Relaxed surfaces of ZnMoO4 (P-1)

Miller indices refer to the conventional cell with roughly a = 7.0 Å, b = 8.4 Å, c = 9.7 Å, alpha = 96.7°, beta = 106.9°, gamma = 101.7°. A slab's termination, or an adsorbate's site, needn't be the most stable one. Unless it was free, the lattice is the bulk crystal's, which may come from another functional.

A (01-1) slab (12 Mo, 48 O and 12 Zn atoms), relaxed in r2SCAN:
72
Lattice="6.955 0 0 -2.4223 11.155 0 0 0 26.5263" pbc="T T F"
O 0.537 5.257 7.297
O 4.398 0.999 7.481
O 3.593 5.897 7.533
O 3.616 9.738 7.495
O 2.487 3.207 7.551
O 0.437 1.115 7.689
Zn 5.627 5.62 7.838
Zn 2.447 1.172 8.023
Mo 2.122 4.839 8.003
O -1.263 7.587 7.982
Mo 5.89 0.25 8.098
Zn 3.605 7.901 8.089
O 1.589 7.838 8.246
O -0.011 10.23 8.335
Mo 0.077 8.549 8.77
O 5.519 4.42 9.335
O 1.957 4.872 9.737
O 5.72 0.177 9.84
O 2.497 1.563 9.985
O 3.841 7.858 10.072
O -0.017 8.378 10.525
Mo 5.571 4.237 11.095
O 5.809 2.562 11.506
Mo 2.225 1.4 11.692
O 4.056 4.815 11.744
Zn 5.738 0.501 11.784
Zn 2.029 4.906 11.793
O -0.055 5.268 11.771
Mo 3.504 7.985 11.773
O 0.846 0.347 11.962
O 2.053 6.923 12.091
Zn -0.011 7.268 12.127
O 3.085 9.623 12.107
O 3.732 0.698 12.402
O 1.903 3.025 12.361
O 5.019 7.514 12.614
O 5.92 0.648 13.912
O 0.252 7.463 14.125
O 2.081 5.137 14.165
Zn 3.995 0.893 14.4
O 1.931 1.238 14.435
O -1.523 9.693 14.419
O 3.138 7.814 14.564
Zn 1.955 3.255 14.734
Zn 5.201 7.66 14.743
Mo 0.48 0.177 14.753
O 4.04 2.893 14.755
O -0.072 3.346 14.782
Mo 1.759 6.761 14.834
O 5.13 5.599 15.02
Mo 5.368 3.924 15.432
O 1.579 10.938 16.001
O 0.143 0.304 16.454
O 1.487 6.598 16.541
O 5.219 7.984 16.687
O 2.027 3.289 16.79
O 5.42 3.741 17.192
Mo 1.485 10.767 17.756
O 1.573 9.087 18.191
O 2.395 0.323 18.28
Zn 0.38 0.26 18.437
Mo 5.049 7.911 18.428
O 5.247 0.574 18.544
Mo 1.862 3.322 18.523
Zn 1.538 6.989 18.504
Zn 5.312 2.541 18.688
O 3.547 7.047 18.837
O 0.391 2.264 18.993
O 1.497 4.954 18.976
O -0.414 7.162 19.046
O -2.054 9.578 19.031
O 3.447 2.904 19.229

A (001) slab (12 Mo, 48 O and 12 Zn atoms), relaxed in r2SCAN:
72
Lattice="6.955 0 0 -1.6938 8.1675 0 0 0 31.5199" pbc="T T F"
O 2.597 6.388 7.242
O 2.807 3.502 7.345
O 4.569 1.334 7.382
O 1.487 1.075 7.876
Zn 6.451 1.396 7.922
Mo 3.075 2.027 8.097
O 4.663 7.771 8.723
Mo 3.056 6.877 8.784
O -0.577 3.007 8.95
Zn -0.349 7.722 9.242
O -0.272 5.804 9.397
O 1.689 7.89 9.481
O 3.34 2.389 9.843
O 3.3 5.463 9.782
Mo -0.334 4.239 10.179
O 1.227 0.535 11.021
O 1.172 3.97 11.007
Zn 3.204 3.938 11.091
Zn 3.349 0.742 11.275
O 5.294 4.214 11.401
O 5.367 0.67 11.469
Mo -0.059 0.498 12.296
O 1.441 7.293 12.506
O 3.209 2.255 12.582
O 3.158 4.998 12.871
O 5.215 7.106 13.13
Zn 5.228 5.174 13.188
O 0.138 1.793 13.456
Mo 1.74 5.922 13.535
O 0.234 4.943 13.62
Mo 3.516 2.614 14.31
O 4.988 3.655 14.48
Zn 0.048 3.247 14.924
O 2.099 3.343 15.043
O 3.871 1.132 15.134
O 2.157 6.503 15.105
O -0.172 1.857 16.386
O -0.152 4.654 16.415
O -0.093 7.814 16.477
Zn 1.957 7.91 16.596
O 3.973 7.502 17.04
Mo 0.183 0.375 17.21
O 1.772 6.214 17.9
Mo 0.266 5.235 17.985
O 3.561 1.196 18.064
Zn 3.732 5.983 18.332
O 3.745 4.05 18.39
O -1.152 6.158 18.649
O 0.49 0.734 18.937
O 0.564 3.864 19.014
Mo 3.758 2.491 19.223
O 5.287 2.32 20.051
O 3.667 6.942 20.119
Zn 0.35 2.247 20.245
Zn -1.198 7.219 20.429
O 2.473 2.454 20.499
O 0.833 7.186 20.513
Mo 2.34 6.918 21.341
O 0.359 0.6 21.677
O 5.661 5.694 21.738
O 0.317 3.267 22.039
O 2.278 5.352 22.123
Zn 2.354 3.435 22.278
O 2.582 8.15 22.57
Mo 5.905 4.28 22.736
O 4.298 3.386 22.796
Mo 0.625 0.962 23.423
Zn 4.203 1.593 23.598
O 2.213 1.914 23.644
O 6.085 1.656 24.137
O -0.801 7.655 24.175
O -0.591 4.769 24.278

A (010) slab (12 Mo, 48 O and 12 Zn atoms), relaxed in r2SCAN with the first 42 atoms held:
72
Lattice="6.955 0 0 2.8389 9.2694 0 0 0 32.3337" pbc="T T F"
O 6.253 2.672 12.084
O 5.941 8.154 12.095
O 8.855 8.894 12.061
O 2.447 3.32 12.177
Zn 3.99 8.646 12.245
O 5.529 5.362 12.4
Mo 7.429 8.395 13.075
Mo 5.932 3.917 13.253
O 7.833 6.949 13.927
Zn 2.416 3.665 14.082
O 4.269 0.37 14.243
O 7.421 4.157 14.233
O 3.959 8.991 14.15
O 4.506 3.417 14.266
O 2.359 2.085 15.347
O 2.681 5.238 15.315
Mo 1.083 0.813 15.541
O 5.563 5.883 15.485
O 6.488 1.617 15.562
Zn 4.474 1.874 15.614
Zn 7.622 5.785 15.61
Mo 4.164 5.274 16.349
O 7.853 7.494 16.68
O 4.506 3.637 16.996
O 4.147 9.175 17.019
O 7.521 4.657 17.333
O 4.322 0.926 17.356
O 3.815 6.338 17.672
Mo 7.503 8.558 18.003
Zn 4.355 2.689 18.738
Zn 4.046 8.047 18.742
O 2.34 2.945 18.79
Mo 7.746 3.75 18.812
O 6.105 7.949 18.868
O 6.469 2.477 19.005
O 8.987 8.594 19.037
O 1.408 0.406 20.119
O 4.323 1.145 20.086
O 4.56 4.193 20.109
O 7.708 4.841 20.202
Zn 6.412 0.898 20.27
O 3.835 6.883 20.425
O 4.321 4.034 7.263
O 7.412 4.247 7.286
Zn 2.403 4.349 7.8
Mo 5.864 4.083 8.182
O 2.5 6.181 8.475
O 6.004 2.641 9.162
O 2.337 3.105 9.316
O 5.693 5.466 9.254
O 8.921 8.856 9.316
Mo 2.255 7.223 9.867
Zn 6.044 1.223 10.564
Mo 2.502 2.204 10.81
Zn 5.767 6.534 10.846
O 7.806 6.619 10.75
O 4.027 1.363 10.851
O 3.786 7.178 10.867
O 1.191 0.976 10.976
Mo 2.918 0.581 21.098
Mo 4.257 5.445 21.282
O 6.199 8.417 21.879
O 6.304 1.553 22.105
Zn 7.647 5.07 22.101
O 5.762 5.602 22.212
O 2.562 1.782 22.339
O 2.769 5.06 22.329
Zn 2.791 3.37 23.359
O 7.713 3.697 23.532
Mo 6.286 2.477 23.61
O 4.665 3.216 23.844
O 6.592 1.421 24.886

A (011) slab (12 Mo, 48 O and 12 Zn atoms), relaxed in r2SCAN with the first 36 atoms held:
72
Lattice="6.955 0 0 1.1451 13.4471 0 0 0 28.2262" pbc="T T F"
O 4.323 9.839 11.594
Mo 1.325 3.484 11.663
O 6.148 7.752 11.839
Zn 1.207 7.137 11.929
Zn 6.412 9.75 11.89
O 0.976 5.127 12.091
O 3.266 7.133 12.088
O 1.408 9.265 12.063
Mo 2.896 10.043 12.706
O 6.475 0.327 12.762
O 4.682 3.575 12.822
O 2.575 11.739 12.901
Zn 1.635 0.317 13.103
O 3.649 0.08 13.215
O 1.667 2.556 13.16
O 6.382 11.163 13.213
Mo 6.344 12.868 13.677
O 0.996 7.207 13.974
O 3.3 9.392 14.252
Mo 4.907 3.73 14.549
O 6.456 3.071 15.012
O 4.869 5.435 15.013
O 1.483 0.595 15.066
Zn 1.516 2.835 15.123
O 1.721 4.86 15.326
O 6.569 13.023 15.405
O 3.631 2.825 15.464
Mo 1.399 6.556 15.521
O 1.03 9.466 16.138
O 3.32 11.472 16.135
O 2.888 7.334 16.164
Zn 4.839 6.849 16.336
Zn 3.089 9.462 16.298
O 5.103 8.846 16.387
O 6.928 6.76 16.632
Mo 2.971 13.115 16.563
O 7.433 11.133 7.398
O 2.565 1.121 8.43
Mo 7.798 11.087 9.042
O 2.454 10.35 9.278
O 4.373 8.031 9.57
Zn 4.377 10.263 9.636
O 7.812 12.745 9.678
O 4.563 12.289 9.789
Mo 3.08 0.558 9.929
O 6.434 10.163 9.901
O 4.619 1.454 10.422
O 4.985 5.41 10.512
O 2.723 3.516 10.609
Zn 6.534 0.853 10.775
O 6.79 2.883 10.827
Zn 4.762 3.451 10.855
Mo 4.67 7.076 10.988
O 1.7 0.834 11.117
O 1.451 2.318 17.11
Mo 6.581 9.522 17.238
O 3.316 0.268 17.4
Zn 6.489 13.148 17.372
Zn 3.572 2.299 17.451
O 1.573 13.083 17.617
O 6.266 11.189 17.714
O 5.487 1.698 17.804
Mo 7.026 2.593 18.297
O 4.816 6.435 18.325
O 6.688 4.309 18.437
O 3.439 3.853 18.548
Zn 6.874 6.336 18.59
O 6.878 8.567 18.656
O 1.841 6.249 18.948
Mo 3.453 5.511 19.184
O 0.586 2.03 19.797
O 3.818 5.466 20.829
